Relaxed structures from a DFT study of one H2O molecule in amorphous ZrO2

They can include metastable forms, forms that only their symmetry keeps from distorting, and reference structures, such as a clean host or a free molecule. Many lattices were held, and may come from another functional. Learned potentials proposed many of the starting structures, and made any amorphous part.

A cell of the film with one added H2O (2 H, 73 O and 36 Zr atoms), relaxed in r2SCAN+rVV10:
111
Lattice="11.0391 -0.1077 0.1213 -0.1052 10.7822 0.0279 0.1221 0.0259 10.953" pbc="T T T"
Zr 2.384 5.241 0.222
O 8.161 1.608 0.541
Zr 7.853 3.716 0.514
O 10.962 1.469 0.593
O 2.498 3.323 0.584
O 5.764 2.848 0.798
O 8.946 8.308 0.914
O 6.068 0.06 1.043
O 0.701 5.451 1.308
Zr 5.456 6.201 1.319
Zr 10.652 7.285 1.505
O 1.91 10.084 1.517
Zr 1.651 1.447 1.585
O 9.548 3.518 1.62
Zr 7.284 9.252 1.597
O 3.421 6.178 1.744
Zr 4.042 9.841 1.713
O 3.817 1.233 1.761
O 7.196 5.185 1.809
O 5.453 8.262 1.84
Zr 9.486 1.47 2.195
O 1.329 7.689 2.392
Zr 5.842 1.578 2.454
O 9.549 6.093 2.675
O 8.319 10.549 2.707
O 0.11 0.617 2.875
O 7.603 2.314 3.046
O 1.516 2.986 2.989
Zr 10.759 4.4 3.01
O 10.325 8.718 3.127
O 7.547 8.114 3.35
O 3.405 8.711 3.342
O 5.384 10.355 3.446
O 5.638 6.316 3.461
Zr 1.162 9.434 3.544
Zr 2.573 6.542 3.573
Zr 7.833 6.121 3.868
O 10.122 2.649 3.958
O 3.606 4.661 4.067
O 4.83 1.863 4.232
O 0.87 5.549 4.183
Zr 5.394 8.247 4.217
O 2.167 0.661 4.326
Zr 2.992 2.793 4.473
Zr 8.977 9.506 4.502
O 6.793 4.423 4.701
O 9.348 4.885 4.808
Zr 8.24 3.022 4.908
Zr 0.213 1.418 5.043
O 1.501 7.886 5.003
O 9.014 0.853 5.081
O 3.905 6.936 5.122
O 6.877 9.523 5.298
O 10.942 9.937 5.316
Zr 5.449 0.212 5.468
Zr 5.088 5.237 5.542
O 9.135 7.501 5.458
O 6.496 6.952 5.68
H 2.071 10.772 5.727
Zr 10.857 6.311 5.829
O 1.52 2.878 5.863
O 6.724 1.75 6.05
O 4.428 9.184 6.107
O 4.054 3.493 6.311
O 1.693 5.767 6.615
Zr 2.806 7.661 6.748
O 1.867 10.462 6.678
O 8.948 3.002 6.8
O 8.902 9.675 6.771
Zr 7.377 8.25 7.006
O 4.363 0.77 7.131
H 2.666 0.148 7.161
Zr 8.436 0.916 7.16
O 10.639 1.004 7.166
O 0.714 7.916 7.335
O 6.278 4.473 7.419
O 4.094 6.014 7.496
Zr 2.391 4.131 7.58
O 10.167 5.496 7.629
Zr 10.812 9.691 7.565
Zr 5.439 2.493 7.721
O 6.682 10.355 7.81
O 7.743 6.535 8.248
Zr 8.447 4.346 8.258
O 5.723 8.028 8.318
O 2.933 8.906 8.471
Zr 4.782 9.816 8.55
O 7.273 2.225 8.59
O 1.188 2.956 8.601
O 9.729 8.308 8.779
O 4.009 3.342 8.928
Zr 5.686 5.963 8.911
Zr 0.15 6.707 8.97
O 9.129 0.537 9.082
O 0.562 10.572 9.166
O 1.802 5.537 9.286
O 5.261 0.963 9.507
Zr 10.838 1.73 9.487
O 9.487 3.371 9.704
O 7.152 4.625 9.872
Zr 7.29 0.654 10.067
Zr 8.37 7.604 10.071
Zr 2.002 9.684 10.265
O 7.418 9.481 10.396
O 2.574 0.972 10.51
O 4.527 5.451 10.547
O 9.808 6.215 10.527
O 0.957 7.951 10.571
O 4.057 9.477 10.642
Zr 4.124 2.276 10.681
O 6.518 7.02 10.679

A cell of the film with one added H2O (2 H, 73 O and 36 Zr atoms), relaxed in r2SCAN+rVV10:
111
Lattice="11.0391 -0.1077 0.1213 -0.1052 10.7822 0.0279 0.1221 0.0259 10.953" pbc="T T T"
Zr 2.381 5.367 0.197
Zr 7.912 3.727 0.458
O 8.073 1.613 0.564
O 10.937 1.562 0.629
O 2.495 3.417 0.578
O 10.691 9.503 0.622
O 5.759 2.899 0.719
O 6.038 -0.01 0.917
O 8.724 7.877 1.081
Zr 5.486 6.184 1.312
O 0.739 5.411 1.37
Zr 10.685 7.201 1.475
Zr 1.648 1.472 1.605
Zr 7.264 9.176 1.564
H 10.431 9.663 1.582
O 1.948 10.113 1.581
O 3.841 1.245 1.694
O 9.49 3.536 1.682
O 3.462 6.231 1.732
Zr 4.03 9.841 1.664
O 7.226 5.187 1.776
O 5.428 8.252 1.871
Zr 9.461 1.471 2.213
Zr 5.887 1.575 2.308
O 1.323 7.696 2.419
O 8.364 10.489 2.61
O 9.635 6.069 2.75
O 0.107 0.618 2.876
O 1.533 3.024 2.982
O 7.593 2.232 3.124
Zr 10.809 4.352 3.057
O 10.36 8.802 3.077
O 7.521 8.148 3.416
O 3.409 8.751 3.355
O 5.392 10.385 3.357
O 5.679 6.314 3.469
Zr 2.584 6.547 3.557
Zr 1.235 9.448 3.62
Zr 7.899 6.151 3.894
O 10.128 2.6 3.987
O 4.878 1.939 4.105
O 3.614 4.685 4.061
O 0.908 5.531 4.21
Zr 5.404 8.276 4.191
O 2.18 0.701 4.295
Zr 3.013 2.79 4.455
Zr 8.995 9.452 4.503
O 6.86 4.464 4.751
Zr 8.255 3.003 4.919
O 9.39 4.84 4.858
O 1.554 7.87 5.021
O 9.06 0.752 5.113
Zr 0.26 1.355 5.071
O 3.915 6.969 5.117
Zr 5.42 0.319 5.343
O 9.246 7.46 5.266
O 6.888 9.675 5.27
O -0.012 9.989 5.297
Zr 5.107 5.265 5.505
O 6.455 7.023 5.691
Zr 10.832 6.273 5.819
O 1.544 2.872 5.856
O 6.747 1.756 6.057
O 4.553 9.239 6.123
O 4.114 3.508 6.266
O 1.658 5.755 6.669
O 8.993 2.908 6.813
Zr 2.781 7.571 6.761
O 8.82 9.529 6.911
O 4.349 0.864 7.013
Zr 6.986 8.458 7.061
Zr 8.441 0.864 7.16
O 10.687 0.893 7.17
O 0.608 7.863 7.273
O 6.327 4.52 7.504
O 4.09 5.984 7.466
Zr 2.407 4.07 7.551
Zr 5.45 2.513 7.717
O 10.073 5.494 7.651
Zr 10.703 9.583 7.674
O 6.62 10.425 7.955
Zr 8.464 4.279 8.234
O 7.627 6.877 8.2
O 2.68 9.089 8.259
O 5.386 8.132 8.372
Zr 4.498 9.992 8.419
O 1.157 2.931 8.547
O 7.266 2.277 8.653
O 3.975 3.333 8.872
Zr 5.659 6.076 8.911
Zr 0.226 6.625 8.958
O 9.137 0.558 9.078
O 9.953 8.289 9.143
O 0.572 10.598 9.132
O 1.846 5.4 9.232
O 5.186 1.002 9.471
Zr 10.882 1.705 9.505
O 9.48 3.344 9.715
O 7.398 4.97 9.892
Zr 7.243 0.575 10.034
Zr 8.379 7.372 10.114
O 7.731 9.466 10.446
Zr 1.849 9.646 10.368
O 2.477 1.02 10.528
O 4.565 5.42 10.524
O 9.955 6.109 10.563
O 1.309 7.621 10.564
O 3.888 9.509 10.566
Zr 4.05 2.333 10.662
O 6.404 7.174 10.679
H 10.051 9.597 10.962

A cell of the film with one added H2O (2 H, 73 O and 36 Zr atoms), relaxed in r2SCAN+rVV10:
111
Lattice="11.2034 0.2248 0.1488 0.2225 10.8164 -0.2101 0.1479 -0.2102 11.0925" pbc="T T T"
Zr 3.055 7.924 0.078
O 2.473 1.57 0.371
O 1.159 3.81 0.364
Zr 0.261 2.037 0.526
Zr 3.266 3.711 0.489
O 5.327 4.377 0.528
O 9.259 0.935 0.735
Zr 0.662 5.757 0.69
O 6.851 7.388 0.694
O 6.74 10.024 0.733
H 5.49 0.389 0.914
O 4.988 1.282 0.905
Zr 8.434 3.256 0.909
O 9.685 5.447 0.876
H 5.633 1.868 1.341
O 2.755 5.473 1.377
O 10.811 9.921 1.444
O 1.593 7.644 1.622
O 4.397 7.537 1.707
Zr 5.803 5.856 1.756
O 9.116 7.84 1.914
O 10.065 2.88 2.069
O 7.544 4.669 2.12
Zr 3.224 1.033 2.311
O 0.834 1.101 2.405
O 3.629 3.07 2.434
Zr 7.314 8.826 2.37
Zr 9.679 0.789 2.745
O 7.718 1.836 2.675
O 11.188 6.224 2.797
Zr 11.077 8.473 2.816
O 2.979 10.005 2.755
Zr 9.008 5.933 2.894
Zr 2.865 6.766 3.131
O 7.094 6.847 3.208
O 5.087 0.435 3.322
O 4.718 5.508 3.443
O 8.417 10.262 3.4
O 10.945 10.168 3.941
O 6.183 8.879 4.121
O 2.147 5.123 4.244
Zr 4.321 9.779 4.243
Zr 6.76 1.23 4.3
O 2.745 1.636 4.306
O 1.29 7.681 4.291
O 9.806 7.715 4.387
Zr 0.922 0.612 4.475
Zr 3.656 3.676 4.513
O 9.716 4.927 4.529
O 10.252 1.79 4.57
O 3.894 7.78 4.6
O 5.484 2.836 4.779
Zr 0.261 5.829 4.847
Zr 5.745 6.85 4.908
O 7.83 2.662 5.445
O 2.502 10.108 5.358
Zr 9.273 9.505 5.455
O 7.216 5.621 5.599
Zr 9.713 3.296 5.803
O 4.79 0.208 6.011
O 4.653 5.138 5.955
O 7.489 0.054 6.082
O 0.292 4.147 6.092
O 0.979 1.492 6.321
Zr 6.427 3.895 6.364
O 3.251 2.921 6.487
Zr 1.471 8.625 6.527
O 10.906 10.204 6.495
O 0.432 6.807 6.594
O 8.555 8.184 6.694
Zr 2.966 0.888 6.871
O 5.793 7.396 6.902
O 8.487 4.429 7.308
Zr 7.836 6.544 7.482
O 2.951 7.777 7.487
Zr 6.082 0.32 7.611
Zr 1.578 3.508 7.558
O 10.147 2.537 7.769
O 2.457 5.28 7.813
Zr 4.256 6.271 7.84
O 1.995 10.288 7.797
O 6.353 2.281 7.904
Zr 11.121 0.795 8.241
O 6.027 4.958 8.196
O 4.18 0.406 8.501
O 0.358 8.463 8.489
O 1.826 1.819 8.648
Zr 0.711 6.459 8.65
O 9.639 6.252 8.828
Zr 9.61 4.104 9.049
O 0.358 4.425 9.025
O 6.795 10.038 9.023
O 9.473 0.022 9.21
O 7.345 7.215 9.288
O 4.104 3.345 9.703
Zr 6.083 3.52 9.672
O 4.676 7.022 9.795
Zr 2.669 -0.071 9.898
O 0.496 0.328 10.167
O 2.081 6.298 10.221
O 7.966 4.512 10.28
Zr 6.127 8.47 10.279
O 1.916 9.114 10.549
Zr 10.984 9.466 10.454
Zr 8.006 0.066 10.551
O 10.087 2.83 10.552
O 8.973 8.881 10.579
O 4.348 9.497 10.603
O 7.254 1.999 10.66
Zr 8.9 6.825 10.755
O 10.982 7.263 10.816

A cell of the film with one added H2O (2 H, 73 O and 36 Zr atoms), relaxed in r2SCAN+rVV10:
111
Lattice="11.2034 0.2248 0.1488 0.2225 10.8164 -0.2101 0.1479 -0.2102 11.0925" pbc="T T T"
Zr 3.054 7.951 0.087
O 2.651 1.535 0.377
O 1.183 3.753 0.408
Zr 0.259 2.003 0.498
Zr 3.289 3.709 0.507
O 5.291 4.493 0.453
O 9.274 0.981 0.725
Zr 0.657 5.724 0.682
O 6.844 7.37 0.685
O 6.798 9.99 0.723
Zr 8.421 3.238 0.904
O 9.68 5.431 0.875
O 10.756 9.866 1.422
O 2.697 5.415 1.456
O 1.589 7.621 1.626
O 4.373 7.495 1.712
Zr 5.796 5.87 1.76
O 9.107 7.81 1.917
O 10.108 2.903 2.118
O 7.531 4.65 2.11
O 0.789 1.008 2.322
Zr 3.284 0.996 2.33
O 3.777 3.024 2.39
Zr 7.306 8.82 2.352
Zr 9.674 0.705 2.722
O 7.784 1.827 2.673
O 3.047 9.956 2.682
O 11.182 6.18 2.81
Zr 11.077 8.441 2.808
Zr 8.993 5.919 2.897
Zr 2.835 6.727 3.145
O 5.118 0.46 3.214
H 11.032 3.225 3.247
O 7.082 6.841 3.214
O 8.436 10.21 3.387
O 4.696 5.494 3.458
H 1.1 3.721 3.889
O 11.032 10.12 3.928
O 0.393 3.031 3.964
O 6.165 8.89 4.103
Zr 4.319 9.781 4.219
Zr 6.811 1.27 4.274
O 2.781 1.614 4.26
O 2.094 5.045 4.287
O 1.296 7.637 4.298
Zr 0.865 0.716 4.447
O 9.831 7.717 4.404
Zr 3.741 3.696 4.513
O 10.001 1.521 4.646
O 9.639 4.987 4.592
O 3.88 7.793 4.594
O 5.509 2.805 4.83
Zr 5.738 6.871 4.91
Zr 11.385 6.11 5.062
O 2.455 10.166 5.298
O 7.871 2.739 5.413
Zr 9.299 9.561 5.436
O 7.214 5.671 5.612
Zr 9.81 3.252 5.755
O 7.477 0.083 6.046
O 4.765 0.218 5.979
O 4.669 5.143 5.953
O 0.912 1.579 6.299
Zr 6.489 3.921 6.382
O 3.218 2.946 6.453
O 11.362 4.528 6.475
Zr 1.495 8.661 6.51
O 10.9 10.22 6.517
O 0.427 6.886 6.617
O 8.574 8.234 6.681
Zr 2.941 0.912 6.832
O 5.804 7.427 6.9
O 8.481 4.452 7.306
O 2.998 7.829 7.441
Zr 7.87 6.582 7.464
Zr 6.079 0.324 7.584
Zr 1.591 3.552 7.587
O 10.06 2.498 7.768
O 2.466 5.326 7.836
Zr 4.279 6.314 7.841
O 1.99 10.324 7.764
O 6.377 2.273 7.899
Zr 11.083 0.801 8.249
O 6.009 4.958 8.209
O 4.173 0.41 8.457
O 0.398 8.476 8.505
O 1.813 1.84 8.634
Zr 0.702 6.464 8.665
O 9.656 6.258 8.819
Zr 9.626 4.108 9.021
O 6.805 10.058 9.011
O 0.381 4.43 9.12
O 9.477 0.015 9.266
O 7.345 7.204 9.282
O 4.114 3.239 9.721
Zr 6.077 3.509 9.666
O 4.664 7.065 9.782
Zr 2.696 -0.078 9.873
O 0.53 0.326 10.162
O 7.984 4.452 10.268
O 2.094 6.294 10.253
Zr 6.142 8.49 10.273
Zr 10.97 9.465 10.434
Zr 7.953 0.063 10.617
O 10.085 2.825 10.56
O 8.975 8.862 10.557
O 1.925 9.128 10.554
O 4.366 9.521 10.6
O 7.149 1.971 10.753
Zr 8.901 6.82 10.756
O 10.985 7.254 10.815
